Relaxed structures from a DFT study of interstitial H near the interface of HfO2/SiO2 on Si0.75Ge0.25(001) strained to Si

They can include metastable forms and reference structures, such as a clean host or a free molecule. Learned potentials proposed many of the starting structures, and made any amorphous part.

A periodic cell (Ge22H5Hf33O130Si100, charge -1), relaxed in r2SCAN:
290
Lattice="10.8885 0 0 0 10.8885 0 1.0626 -0.3853 38.1647" pbc="T T T"
O 2.929 2.566 0.098
O 8.312 8.133 0.125
Si 3.939 9.267 0.125
Si 9.546 9.209 0.223
Si 1.542 1.705 0.26
Si 4.062 3.739 0.269
Si 2.048 6.89 0.283
Si 7.166 7.028 0.428
Si 7.571 1.779 0.5
Si 9.173 3.582 0.504
Ge 1.864 10.293 0.6
Si 0.305 8.072 1.476
Si 8.591 0.018 1.633
Si 5.749 2.73 1.639
Ge 5.554 8.297 1.628
Si 3.078 5.381 1.677
Ge 8.28 5.391 1.734
Ge 0.112 2.754 1.78
H 3.584 0.475 2.279
Si 9.85 6.717 2.943
Si 1.526 9.524 2.886
Ge 7.077 9.611 2.982
Si 4.451 1.385 3.073
Ge 1.59 4.149 3.065
Si 6.94 4.085 3.15
Si 4.352 6.808 3.064
Si 9.797 1.296 3.179
Ge 8.463 8.122 4.328
Si 2.939 8.231 4.311
Ge 2.982 2.701 4.412
Si 8.385 2.712 4.442
Si 0.304 10.823 4.436
Si 5.735 0.024 4.459
Si 0.229 5.477 4.457
Si 5.665 5.486 4.498
Si 1.605 6.872 5.725
Si 1.62 1.325 5.815
Si 7.057 1.371 5.814
Si 4.295 4.114 5.797
Si 9.779 4.074 5.806
Si 7.08 6.821 5.814
Si 4.331 9.523 5.765
Si 9.784 9.508 5.756
Si 3.009 0.014 7.171
Ge 8.427 -0.014 7.162
Si 0.254 2.705 7.175
Ge 5.651 2.723 7.159
Ge 2.935 5.495 7.155
Si 8.441 5.461 7.174
Ge 0.219 8.142 7.161
Si 5.698 8.178 7.17
Si 1.582 4.102 8.546
Ge 1.607 9.549 8.549
Si 4.327 1.362 8.587
Si 9.792 1.352 8.556
Ge 7.037 4.116 8.557
Si 4.355 6.81 8.554
Si 9.76 6.794 8.595
Si 7.049 9.525 8.566
Si 5.727 0.02 9.936
Si 11.087 -0.015 9.934
Si 2.983 2.787 9.905
Ge 8.396 2.687 9.959
Si 11.128 5.439 9.95
Si 5.666 5.46 9.959
Ge 2.998 8.162 9.966
Si 8.398 8.175 9.95
Si 1.594 1.39 11.149
Si 9.736 4.105 11.292
Si 1.593 6.793 11.335
Si 7.02 6.823 11.298
Si 4.405 9.557 11.295
Si 7.034 1.333 11.406
Si 4.343 4.102 11.369
Si 9.732 9.53 11.367
Ge 2.997 0.1 12.527
Ge 11.088 2.651 12.557
Si 3.006 5.52 12.715
Ge 8.367 5.466 12.704
Si 11.129 8.165 12.697
Si 8.369 -0.035 12.809
Si 5.693 2.719 12.776
Ge 5.712 8.184 12.756
Ge 1.591 4.062 13.903
Si 1.676 9.586 13.89
Si 4.321 1.323 14.101
Si 9.795 1.312 14.08
Si 9.773 6.837 14.097
Si 7.014 4.095 14.172
Si 4.263 6.904 14.195
Ge 7.061 9.514 14.36
Si 2.665 2.49 15.247
Si 0.571 0.166 15.31
Si 8.736 2.961 15.337
Si 10.945 5.198 15.253
Si 3.284 8.76 15.372
Si 5.084 10.405 15.423
Si 5.864 5.751 15.456
Si 8.274 7.823 15.635
O 1.597 1.36 15.768
O 9.845 4.087 15.831
O 7.087 6.738 15.915
H 0.822 5.806 16.363
O 3.081 3.292 16.601
O 8.189 2.191 16.678
O 11.205 10.235 16.721
H 5.325 -0.059 16.834
O 2.495 8.641 16.848
O 5.128 5.4 16.875
O 8.916 8.074 17.137
Si 1.291 9.354 17.692
Si 2.604 3.374 18.139
O 6.484 3.548 18.072
Si 7.868 2.712 18.173
O 10.041 5.904 18.18
O 1.078 3.968 18.259
Si 5.321 4.651 18.282
Si 9.8 7.495 18.373
O 11.235 8.242 18.4
O 9.234 3.46 18.678
O 2.691 1.9 18.774
O 3.836 4.218 18.809
Si 10.511 4.483 18.823
O 1.967 10.259 18.856
O 7.456 1.496 19.133
O 5.949 5.582 19.455
Si 2.063 0.751 19.7
O 9.012 7.739 19.802
O 11.446 1.269 20.058
O 6.655 10.075 20.155
Si 7.523 0.549 20.425
O 10.73 4.732 20.398
O 9.117 0.254 20.624
Si 6.377 5.193 20.97
O 2.916 0.566 21.056
Si 10.383 1.033 21.227
O 7.821 4.535 21.248
Si 9.191 7.993 21.396
Hf 5.986 8.803 21.483
O 5.271 4.164 21.6
O 6.371 6.665 21.675
O 7.059 1.218 21.813
O 3.235 5.761 21.827
O 10.354 8.961 21.765
Hf 9.708 4.465 21.997
O 4.131 8.234 22.033
O 10.021 2.418 22.069
O 9.315 6.583 22.249
O 7.847 8.571 22.22
O 2.84 3.143 22.332
O 1.534 7.7 22.32
Si 3.874 4.369 22.355
O 11.041 0.285 22.509
Si 3 7.19 22.532
O 5.38 10.28 22.747
Hf 3.135 1.037 22.963
O 11.278 4.817 23.314
Hf 0.681 9.239 23.298
Hf 7.571 6.641 23.497
O 2.574 9.955 23.462
Hf 6.565 0.854 23.704
O 4.891 1.964 23.752
O 1.577 1.819 23.904
O 3.824 4.607 24.012
O 6.456 5.015 23.98
Hf 10.421 1.542 24.129
O 8.845 4.868 24.117
O 8.394 1.985 24.171
O 3.335 7.215 24.207
O 5.866 7.624 24.197
Hf 1.832 3.833 24.343
Hf 4.425 9.201 24.298
O 11.447 7.833 24.829
Hf 10.412 6.038 24.901
O 10.616 10.603 24.901
O 8.713 7.459 24.952
Hf 5.025 5.93 25.144
O 6.203 10.154 25.063
O 3.701 0.343 25.223
Hf 7.486 3.612 25.177
O 10.982 3.076 25.424
O 1.364 5.485 25.632
O 6.567 1.678 25.713
Hf 4.528 2.202 25.893
O 2.703 3.014 26.064
O 5.571 4.018 26.086
Hf 2.142 7.321 26.177
O 3.7 8.778 26.197
O 6.678 6.281 26.483
O 3.743 6.026 26.664
O 8.579 9.775 26.689
O 9.77 6.001 26.77
Hf 6.795 -0.239 26.933
O 1.436 0.775 27.006
Hf 8.277 7.594 26.951
O 1.266 9.124 27.034
Hf 10.499 10.42 26.96
O 7.978 3.767 27.067
Hf 3 10.477 27.076
O 9.901 1.454 27.199
Hf 0.918 2.714 27.327
O 4.678 0.888 27.516
O 6.467 8.825 27.73
Hf 6.492 4.923 28.055
O 1.935 6.91 28.232
O 9.956 7.957 28.175
O 7.247 1.14 28.361
O 10.372 3.92 28.355
Hf 8.857 2.504 28.547
O 2.222 3.791 28.477
O 4.887 3.671 28.603
Hf 3.362 5.469 28.651
O 8.002 6.186 28.702
Hf 9.935 5.859 28.915
O 5.201 6.393 29.008
O 2.757 9.73 29.037
O 10.599 10.338 29.036
Hf 0.817 8.516 29.144
Hf 5.577 1.887 29.377
O 0.902 1.87 29.493
O 7.278 3.481 29.563
Hf 5.721 8.337 29.563
O 5.387 10.499 29.836
O 3.703 1.518 30.048
O 11.053 6.941 30.264
O 9.265 1.899 30.434
Hf 2.328 2.973 30.362
O 2.885 5.11 30.531
O 7.338 8.199 30.53
Hf 10.877 0.497 30.748
Hf 3.583 10.374 30.702
O 9.503 4.697 30.858
O 0.893 9.369 31.047
O 4.37 8.487 31.071
O 5.816 2.531 31.396
Hf 7.897 3.263 31.568
O 1.92 0.865 31.75
O 1.005 3.698 31.79
Si 10.532 4.526 32.086
Si 7.672 8.402 32.1
O 3.462 3.383 32.236
O 7.032 4.949 32.229
O 9.136 7.839 32.342
Hf 11.127 7.885 32.316
O 9.85 0.094 32.423
O 2.351 7.227 32.424
O 7.434 9.953 32.46
Hf 2.473 5.195 32.609
Si 4.801 2.614 32.68
O 7.771 1.699 32.761
O 11.196 5.825 32.763
O 6.461 7.6 32.921
O 3.159 9.849 32.886
O 4.234 1.115 33.011
Si 8.378 0.246 33.076
O 4.674 5.957 33.087
Si 2.711 0.497 33.155
O 9.665 3.627 33.164
Hf 3.993 7.958 33.169
Si 6.323 5.948 33.252
O 5.426 3.323 34.006
O 11.137 8.734 34.091
O 1.878 0.848 34.45
O 2.395 5.16 34.552
O 8.243 0.064 34.694
O 7.103 5.846 34.675
Si 9.908 3.473 34.838
O 3.34 7.56 34.999
O 11.456 2.974 35.093
O 8.747 2.509 35.371
O 3.464 2.576 35.439
O 9.55 4.937 35.389
O 9.181 7.488 35.374
Si 1.899 2.074 35.536
Si 5.094 2.788 35.541
Si 10.693 8.126 35.522
O 6.168 1.545 35.636
Si 8.411 6.084 35.632
Si 2.352 6.386 35.609
Si 7.783 1.235 35.715
O 11.726 6.916 35.809
O 5.427 3.733 36.824
O 10.802 9.17 36.772
O 1.723 1.51 37.016
O 2.689 5.747 37.059
O 7.822 6.004 37.134
H 5.732 9.39 37.086
O 8.124 0.79 37.212
H 10.712 3.629 37.337
O 4.375 7.397 37.909

A periodic cell (Ge22H5Hf33O130Si100, net moment 1 μB), relaxed in r2SCAN:
290
Lattice="10.8885 0 0 0 10.8885 0 1.0626 -0.3853 38.1647" pbc="T T T"
O 2.83 2.774 0.076
O 8.314 8.128 0.122
Si 4.042 3.868 0.216
Si 9.485 9.263 0.193
Si 1.581 1.757 0.323
Si 1.994 7.056 0.294
Si 4.059 9.392 0.276
Si 7.21 6.972 0.394
Si 7.486 1.787 0.496
Si 9.127 3.562 0.492
Ge 2.802 0.058 1.529
Si 0.241 8.13 1.502
Si 8.525 0.036 1.624
Si 5.659 2.778 1.607
Si 3.062 5.506 1.639
Ge 5.572 8.159 1.612
Ge 8.294 5.383 1.741
Ge 0.056 2.755 1.77
Si 4.242 1.402 2.921
Ge 7.043 9.557 2.938
Ge 1.539 4.224 2.998
Si 9.805 6.786 2.963
Si 1.512 9.523 2.969
Si 6.904 4.087 3.143
Si 4.327 6.804 3.112
Si 9.753 1.291 3.181
H 6.754 0.977 3.345
Si 5.692 0.147 4.295
Si 8.344 2.723 4.447
Ge 2.905 2.751 4.362
Si 0.204 5.526 4.443
Ge 8.409 8.142 4.369
Si 2.925 8.222 4.366
Si 0.254 -0.041 4.47
Si 5.645 5.476 4.518
Si 1.581 1.372 5.809
Si 6.99 1.403 5.816
Si 4.251 4.109 5.788
Si 9.741 4.109 5.785
Si 7.036 6.826 5.837
Si 1.576 6.875 5.757
Si 9.739 9.527 5.78
Si 4.316 9.571 5.755
Ge 8.363 0.004 7.161
Si 2.982 0.055 7.156
Si 0.21 2.74 7.167
Ge 5.602 2.742 7.177
Ge 2.905 5.492 7.165
Si 8.414 5.479 7.182
Si 5.658 8.206 7.168
Ge 11.073 8.159 7.176
Si 9.741 1.381 8.54
Si 4.316 6.83 8.549
Ge 1.58 9.581 8.54
Si 4.287 1.379 8.6
Si 1.543 4.114 8.554
Ge 7.002 4.138 8.561
Si 9.726 6.81 8.607
Si 7.007 9.539 8.575
Si 5.688 0.036 9.942
Si 11.045 0.011 9.919
Si 2.944 2.803 9.912
Ge 8.356 2.706 9.961
Si 5.63 5.485 9.958
Si 11.094 5.455 9.957
Ge 2.961 8.184 9.96
Si 8.362 8.191 9.955
Si 1.552 1.407 11.147
Si 9.7 4.121 11.295
Si 1.56 6.814 11.333
Si 6.985 6.84 11.303
Si 4.37 9.569 11.297
Si 6.998 1.349 11.407
Si 4.309 4.122 11.367
Si 9.698 9.553 11.36
Ge 2.957 0.114 12.519
Ge 11.052 2.666 12.559
Si 2.973 5.54 12.713
Ge 8.331 5.48 12.705
Si 11.094 8.185 12.691
Si 8.335 -0.019 12.808
Si 5.658 2.737 12.773
Ge 5.679 8.2 12.761
Ge 1.56 4.078 13.898
Si 1.644 9.601 13.885
Si 4.285 1.335 14.089
Si 9.764 1.323 14.078
Si 9.742 6.853 14.09
Si 6.981 4.106 14.172
Si 4.233 6.915 14.196
Ge 7.031 9.53 14.363
Si 2.636 2.505 15.242
Si 10.915 5.215 15.247
Si 0.541 0.178 15.31
Si 8.707 2.971 15.334
Si 3.253 8.772 15.365
Si 5.05 10.422 15.416
Si 5.834 5.76 15.458
Si 8.248 7.836 15.637
O 1.565 1.377 15.754
O 9.813 4.104 15.814
O 7.058 6.753 15.898
H 0.795 5.825 16.353
O 3.064 3.305 16.589
O 8.169 2.194 16.669
O 11.18 10.244 16.715
H 5.287 -0.034 16.824
O 2.465 8.644 16.833
O 5.109 5.409 16.878
O 8.894 8.075 17.133
Si 1.266 9.359 17.688
Si 2.589 3.378 18.133
O 6.467 3.547 18.056
Si 7.852 2.713 18.169
O 1.062 3.969 18.241
O 10.027 5.904 18.168
Si 5.307 4.652 18.283
Si 9.78 7.494 18.371
O 11.212 8.247 18.391
O 9.22 3.462 18.663
O 2.681 1.899 18.754
O 3.82 4.22 18.803
Si 10.497 4.484 18.816
O 1.955 10.262 18.842
O 7.443 1.495 19.125
O 5.944 5.577 19.452
Si 2.06 0.752 19.689
O 8.995 7.732 19.799
O 0.557 1.272 20.051
O 6.659 10.065 20.142
Si 7.524 0.541 20.413
O 10.724 4.729 20.387
O 9.119 0.25 20.601
O 2.92 0.561 21.039
Si 6.381 5.183 20.965
Si 10.382 1.026 21.217
O 7.824 4.524 21.236
Si 9.188 7.984 21.393
Hf 5.991 8.793 21.472
O 5.277 4.149 21.592
O 6.378 6.654 21.672
O 10.359 8.947 21.75
O 7.065 1.206 21.805
O 3.243 5.747 21.821
Hf 9.709 4.455 21.991
O 4.141 8.22 22.041
O 10.022 2.409 22.062
O 9.314 6.573 22.244
O 7.848 8.566 22.219
O 2.845 3.13 22.323
Si 3.881 4.355 22.348
O 1.541 7.687 22.309
O 11.037 0.272 22.497
Si 3.005 7.174 22.528
O 5.383 10.268 22.735
Hf 3.141 1.023 22.948
O 11.285 4.805 23.305
Hf 0.686 9.224 23.286
O 2.577 9.944 23.45
Hf 7.573 6.627 23.495
Hf 6.571 0.839 23.693
O 4.895 1.948 23.742
O 1.583 1.803 23.893
O 3.832 4.589 24.006
O 6.462 4.997 23.976
Hf 10.427 1.528 24.118
O 8.852 4.853 24.11
O 8.4 1.97 24.164
O 3.338 7.196 24.204
O 5.871 7.605 24.201
Hf 1.838 3.817 24.331
Hf 4.43 9.182 24.285
O 11.454 7.816 24.819
Hf 10.422 6.021 24.892
O 8.723 7.442 24.948
O 10.627 10.589 24.892
O 6.213 10.135 25.048
Hf 5.031 5.911 25.141
O 3.708 0.325 25.215
Hf 7.494 3.595 25.169
O 10.991 3.062 25.415
O 1.372 5.468 25.625
O 6.573 1.659 25.704
Hf 4.534 2.186 25.879
O 2.709 2.998 26.056
O 5.579 3.999 26.086
Hf 2.148 7.304 26.167
O 3.707 8.76 26.188
O 6.692 6.257 26.479
O 3.751 6.01 26.665
O 8.594 9.755 26.68
O 9.781 5.98 26.766
Hf 6.81 -0.26 26.914
Hf 8.289 7.572 26.942
Hf 10.513 10.406 26.946
O 1.447 0.761 27.004
O 1.272 9.105 27.025
O 7.988 3.742 27.062
Hf 3.011 10.46 27.061
O 9.915 1.438 27.187
Hf 0.93 2.701 27.312
O 4.683 0.874 27.509
O 6.485 8.8 27.712
Hf 6.5 4.9 28.047
O 1.936 6.889 28.227
O 9.964 7.93 28.178
O 7.258 1.117 28.347
O 10.381 3.898 28.357
Hf 8.868 2.479 28.532
O 2.231 3.775 28.474
O 4.895 3.651 28.607
Hf 3.369 5.456 28.648
O 8.013 6.157 28.704
Hf 9.945 5.838 28.907
O 5.215 6.371 29.003
O 2.761 9.706 29.023
O 10.609 10.319 29.029
Hf 0.824 8.496 29.133
Hf 5.589 1.864 29.358
O 0.913 1.85 29.502
Hf 5.755 8.312 29.543
O 7.289 3.453 29.557
O 5.401 10.467 29.815
O 3.719 1.49 30.049
O 11.06 6.919 30.268
O 9.267 1.864 30.428
Hf 2.346 2.951 30.353
O 2.895 5.095 30.535
O 7.373 8.189 30.52
Hf 10.888 0.473 30.74
Hf 3.598 10.346 30.675
O 9.527 4.651 30.886
O 4.391 8.452 31.042
O 0.906 9.344 31.041
O 5.839 2.488 31.39
Hf 7.918 3.226 31.548
O 1.936 0.838 31.754
O 1.042 3.669 31.804
Si 10.563 4.485 32.105
Si 7.699 8.387 32.09
O 3.488 3.36 32.223
O 7.062 4.913 32.22
Hf 11.152 7.849 32.293
O 9.869 0.079 32.432
O 2.38 7.193 32.413
O 9.159 7.823 32.356
O 7.451 9.934 32.464
Hf 2.5 5.165 32.612
Si 4.82 2.582 32.665
O 7.79 1.688 32.781
O 11.221 5.793 32.776
O 6.486 7.574 32.904
O 3.2 9.819 32.854
O 4.251 1.098 33.035
Si 8.395 0.229 33.075
Si 2.737 0.457 33.143
O 4.711 5.925 33.087
Hf 4.041 7.932 33.112
O 9.737 3.566 33.2
Si 6.36 5.92 33.235
O 5.428 3.305 33.996
O 11.188 8.704 34.082
O 1.911 0.763 34.46
O 2.432 5.166 34.574
O 7.171 5.821 34.649
O 8.245 0.047 34.699
Si 9.961 3.415 34.863
O 3.404 7.582 34.97
O 11.49 2.87 35.196
O 8.77 2.489 35.407
O 9.626 4.897 35.4
O 9.246 7.452 35.386
O 3.471 2.527 35.472
Si 5.097 2.786 35.523
Si 10.748 8.115 35.51
Si 1.938 1.95 35.575
Si 8.478 6.042 35.602
Si 2.427 6.419 35.594
Si 7.787 1.223 35.709
O 6.175 1.552 35.661
O 11.805 6.945 35.866
O 5.426 3.786 36.771
O 10.816 9.187 36.759
O 1.836 1.27 37.042
O 2.833 5.851 37.067
O 7.871 5.96 37.106
O 8.107 0.757 37.213
H 5.777 9.577 37.234
H 10.682 3.611 37.335
O 4.005 7.91 37.967

A periodic cell (Ge22H5Hf33O130Si100, net moment 1 μB), relaxed in r2SCAN:
290
Lattice="10.8885 0 0 0 10.8885 0 1.0626 -0.3853 38.1647" pbc="T T T"
O 2.951 2.717 0.075
O 8.297 8.172 0.124
Si 4.04 3.946 0.157
Si 9.464 9.304 0.2
Si 1.653 1.76 0.327
Si 1.984 7.065 0.301
Si 4.085 9.368 0.299
Si 7.623 1.892 0.391
Si 7.234 6.976 0.402
Si 9.284 3.625 0.46
Si 5.972 3.236 1.243
Ge 2.794 0.009 1.543
Si 0.234 8.159 1.498
Si 8.496 0.099 1.623
Si 3.05 5.504 1.647
Ge 5.606 8.159 1.638
Ge 8.39 5.417 1.727
Ge 0.138 2.76 1.779
H 5.032 2.059 2.19
Ge 1.578 4.213 3.033
Si 9.844 6.815 2.982
Si 1.499 9.505 2.985
Ge 7.018 9.627 2.962
Si 4.118 1.196 3.137
Si 6.983 4.151 3.125
Si 4.332 6.802 3.109
Si 9.781 1.305 3.16
Si 5.613 -0.023 4.439
Ge 2.899 2.741 4.437
Si 8.345 2.707 4.418
Si 2.908 8.187 4.38
Ge 8.405 8.171 4.35
Si 0.248 -0.042 4.476
Si 0.208 5.508 4.455
Si 5.657 5.474 4.504
Si 1.558 1.357 5.848
Si 6.978 1.362 5.759
Si 4.286 4.101 5.803
Si 9.728 4.088 5.787
Si 1.575 6.843 5.777
Si 7.04 6.83 5.827
Si 4.278 9.504 5.816
Si 9.74 9.52 5.787
Si 2.96 0.03 7.186
Ge 8.353 -0.002 7.151
Ge 5.624 2.708 7.163
Si 11.075 2.727 7.19
Ge 2.918 5.471 7.178
Si 8.406 5.469 7.175
Ge 11.071 8.144 7.181
Si 5.656 8.163 7.202
Si 4.293 1.362 8.598
Si 9.723 1.362 8.554
Si 1.544 4.096 8.56
Ge 7.004 4.115 8.556
Si 4.317 6.798 8.579
Si 9.722 6.793 8.607
Si 7.007 9.526 8.577
Ge 1.565 9.558 8.563
Si 5.687 0.019 9.947
Si 11.032 -0.007 9.93
Si 2.947 2.783 9.914
Ge 8.351 2.693 9.973
Si 5.632 5.45 9.97
Si 11.094 5.44 9.959
Ge 2.959 8.165 9.975
Si 8.359 8.174 9.956
Si 1.552 1.386 11.148
Si 9.702 4.106 11.3
Si 1.557 6.796 11.343
Si 6.985 6.819 11.304
Si 4.37 9.553 11.303
Si 6.993 1.334 11.415
Si 4.307 4.097 11.378
Si 9.691 9.532 11.37
Ge 2.956 0.097 12.526
Ge 11.054 2.65 12.561
Si 2.972 5.521 12.718
Ge 8.333 5.465 12.71
Si 11.092 8.169 12.699
Si 8.331 -0.034 12.814
Si 5.655 2.716 12.786
Ge 5.679 8.18 12.762
Ge 1.559 4.061 13.902
Si 1.641 9.585 13.892
Si 4.282 1.317 14.1
Si 9.764 1.308 14.08
Si 9.74 6.838 14.097
Si 6.981 4.091 14.177
Si 4.231 6.9 14.198
Ge 7.028 9.513 14.366
Si 2.634 2.49 15.248
Si 0.539 0.164 15.316
Si 8.708 2.957 15.336
Si 10.916 5.2 15.251
Si 3.251 8.755 15.37
Si 5.048 10.402 15.422
Si 5.833 5.747 15.461
Si 8.246 7.822 15.64
O 1.56 1.365 15.762
O 9.815 4.088 15.818
O 7.056 6.738 15.904
H 0.799 5.809 16.355
O 3.063 3.294 16.591
O 8.169 2.181 16.672
O 11.178 10.23 16.72
H 5.287 -0.057 16.831
O 2.464 8.63 16.839
O 5.102 5.399 16.878
O 8.893 8.066 17.135
Si 1.265 9.347 17.693
Si 2.589 3.368 18.134
O 6.47 3.545 18.053
Si 7.851 2.707 18.169
O 1.063 3.96 18.243
O 10.023 5.894 18.167
Si 5.306 4.644 18.283
Si 9.778 7.484 18.372
O 11.211 8.234 18.395
O 9.221 3.452 18.666
O 2.681 1.888 18.753
O 3.821 4.209 18.806
Si 10.497 4.476 18.816
O 1.953 10.251 18.846
O 7.437 1.491 19.126
O 5.942 5.573 19.45
Si 2.058 0.744 19.69
O 8.993 7.724 19.799
O 11.445 1.267 20.05
O 6.657 10.062 20.142
Si 7.521 0.537 20.414
O 10.724 4.726 20.386
O 9.117 0.249 20.599
O 2.918 0.557 21.04
Si 6.381 5.182 20.963
Si 10.38 1.024 21.215
O 7.825 4.524 21.234
Si 9.189 7.983 21.391
Hf 5.99 8.791 21.473
O 5.277 4.149 21.591
O 6.378 6.654 21.669
O 10.36 8.947 21.745
O 7.065 1.204 21.804
O 3.243 5.747 21.819
Hf 9.708 4.455 21.99
O 4.138 8.221 22.035
O 10.021 2.409 22.059
O 9.317 6.573 22.244
O 7.849 8.565 22.218
O 2.845 3.13 22.321
Si 3.881 4.355 22.346
O 1.54 7.686 22.308
O 11.034 0.272 22.496
Si 3.004 7.175 22.525
O 5.381 10.27 22.734
Hf 3.141 1.023 22.948
O 11.285 4.805 23.302
Hf 0.685 9.225 23.283
O 2.576 9.944 23.449
Hf 7.574 6.63 23.493
Hf 6.57 0.84 23.693
O 4.896 1.951 23.74
O 1.582 1.804 23.891
O 3.832 4.59 24.004
O 6.461 5 23.971
Hf 10.427 1.529 24.117
O 8.851 4.855 24.108
O 8.4 1.971 24.162
O 3.338 7.198 24.201
O 5.87 7.608 24.194
Hf 1.838 3.819 24.328
Hf 4.429 9.184 24.283
O 11.455 7.82 24.817
Hf 10.422 6.024 24.888
O 8.724 7.446 24.943
O 10.628 10.591 24.89
O 6.212 10.137 25.048
Hf 5.03 5.914 25.136
O 3.708 0.328 25.212
Hf 7.493 3.597 25.163
O 10.992 3.065 25.413
O 1.373 5.471 25.621
O 6.572 1.661 25.702
Hf 4.534 2.19 25.875
O 2.709 3.002 26.054
O 5.579 4.003 26.082
Hf 2.148 7.307 26.165
O 3.707 8.763 26.186
O 6.692 6.264 26.472
O 3.752 6.015 26.661
O 8.594 9.761 26.677
O 9.785 5.988 26.762
Hf 6.81 -0.256 26.912
Hf 8.29 7.577 26.938
Hf 10.513 10.409 26.944
O 1.447 0.765 27.003
O 1.273 9.11 27.023
O 7.989 3.75 27.053
Hf 3.011 10.464 27.059
O 9.916 1.442 27.183
Hf 0.931 2.706 27.31
O 4.682 0.879 27.506
O 6.487 8.804 27.71
Hf 6.501 4.907 28.039
O 1.935 6.893 28.225
O 9.966 7.938 28.173
O 7.258 1.123 28.344
O 10.382 3.905 28.351
Hf 8.868 2.487 28.523
O 2.231 3.785 28.472
O 4.894 3.657 28.6
Hf 3.371 5.463 28.646
O 8.016 6.163 28.695
Hf 9.949 5.847 28.902
O 5.217 6.377 28.998
O 2.764 9.709 29.021
O 10.611 10.326 29.028
Hf 0.826 8.504 29.132
Hf 5.586 1.869 29.349
O 0.918 1.858 29.497
O 7.291 3.465 29.547
Hf 5.757 8.315 29.541
O 5.402 10.472 29.81
O 3.718 1.495 30.047
Hf 2.349 2.961 30.349
O 11.061 6.93 30.267
O 9.272 1.88 30.419
O 2.903 5.106 30.534
O 7.374 8.18 30.517
Hf 10.89 0.484 30.736
Hf 3.601 10.351 30.674
O 9.528 4.667 30.878
O 4.398 8.458 31.043
O 0.911 9.355 31.04
O 5.837 2.499 31.374
Hf 7.917 3.245 31.533
O 1.932 0.847 31.757
O 1.045 3.686 31.794
Si 10.567 4.503 32.095
Si 7.701 8.397 32.084
O 3.486 3.367 32.22
O 7.067 4.929 32.214
Hf 11.157 7.865 32.296
O 9.864 0.09 32.423
O 2.386 7.203 32.415
O 9.165 7.845 32.356
O 7.446 9.949 32.436
Si 4.819 2.585 32.648
Hf 2.503 5.175 32.611
O 7.788 1.705 32.76
O 11.225 5.808 32.771
O 6.494 7.587 32.91
O 3.2 9.823 32.851
O 4.251 1.1 33.022
Si 8.385 0.244 33.053
Si 2.735 0.46 33.142
O 4.72 5.934 33.096
Hf 4.048 7.94 33.116
O 9.748 3.585 33.193
Si 6.371 5.932 33.239
O 5.439 3.303 33.972
O 11.194 8.725 34.084
O 1.916 0.755 34.467
O 2.426 5.184 34.575
O 7.192 5.828 34.647
O 8.218 0.066 34.673
Si 9.977 3.434 34.852
O 3.412 7.592 34.974
O 11.497 2.865 35.196
O 3.473 2.532 35.445
O 8.777 2.514 35.378
O 9.649 4.912 35.403
O 9.258 7.469 35.386
Si 5.093 2.815 35.503
Si 10.754 8.142 35.516
Si 1.948 1.948 35.576
Si 8.495 6.056 35.604
Si 2.429 6.434 35.599
Si 7.8 1.248 35.69
O 6.193 1.607 35.701
O 11.814 6.976 35.875
O 5.356 3.877 36.708
O 10.814 9.217 36.766
O 1.884 1.284 37.054
O 2.823 5.86 37.073
O 7.891 5.979 37.108
O 8.199 0.764 37.17
H 10.886 3.75 37.347
H 5.789 9.583 37.265
O 4.032 7.891 37.974
